Relaxed structures: I4/mmm Ba2SnO4(001) on Fm-3m NaBr(100)

1 cell of Ba2SnO4(001) on 1 of NaBr(100), with [100] along [011]; the film is strained by +0.5% and +0.5% in the plane and −0.1% along its normal. The learned potential PET-MAD placed the film on the substrate, for up to three pairs of terminations. DFT then relaxed up to 6 Å on each side of the interface, with the rest of the substrate held and the rest of the film rigid, and the same atoms of each slab alone.

The interface (6 Ba, 7 Br, 7 Na, 12 O and 3 Sn atoms), relaxed in r2SCAN+rVV10:
35
Lattice="4.165 0 0 0 4.165 0 0 0 51.2" pbc="T T F"
Br 2.084 2.077 6.645
Na 0.003 4.162 6.774
Na 2.091 2.085 9.636
Br 0 4.162 9.673
Na 0 0 12.606
Br 2.083 2.083 12.606
Br 0 0 15.551
Na 2.083 2.083 15.551
Na 0 0 18.496
Br 2.083 2.083 18.496
Na 2.079 2.081 21.379
Br 4.162 4.164 21.488
Br 2.078 2.082 24.266
Na 4.16 4.163 24.753
O 4.16 4.163 27.224
Ba 2.075 2.079 27.421
O 4.159 2.08 29.303
O 2.077 4.162 29.303
Sn 4.159 4.163 29.283
Ba 2.076 2.08 31.236
O 4.159 4.163 31.35
O 2.076 2.08 33.846
Ba 4.16 4.162 33.974
Sn 2.077 2.08 35.913
O 4.16 2.079 35.914
O 2.079 4.162 35.913
Ba 4.16 4.162 37.853
O 2.076 2.08 37.981
O 4.159 0.003 40.466
Ba 2.072 2.079 40.594
O 4.158 2.082 42.527
O 2.075 4.163 42.527
Sn 4.156 4.164 42.529
Ba 2.077 2.08 44.46
O 4.155 0.001 44.564

The strained slab of I4/mmm Ba2SnO4(001) alone (6 Ba, 12 O and 3 Sn atoms), relaxed in r2SCAN+rVV10:
21
Lattice="4.165 0 0 0 4.165 0 0 0 30.72" pbc="T T F"
O 4.159 4.162 6.702
Ba 2.076 2.079 6.823
O 4.159 2.079 8.741
O 2.076 4.162 8.741
Sn 4.159 4.162 8.737
Ba 2.076 2.079 10.681
O 4.159 4.162 10.802
O 2.077 2.079 13.294
Ba 4.16 4.161 13.422
Sn 2.078 2.079 15.362
O 4.161 2.079 15.363
O 2.08 4.161 15.361
Ba 4.16 4.161 17.301
O 2.077 2.079 17.43
O 4.16 0.002 19.915
Ba 2.073 2.078 20.043
O 4.159 2.081 21.975
O 2.075 4.162 21.975
Sn 4.157 4.163 21.978
Ba 2.078 2.079 23.908
O 4.156 0 24.012
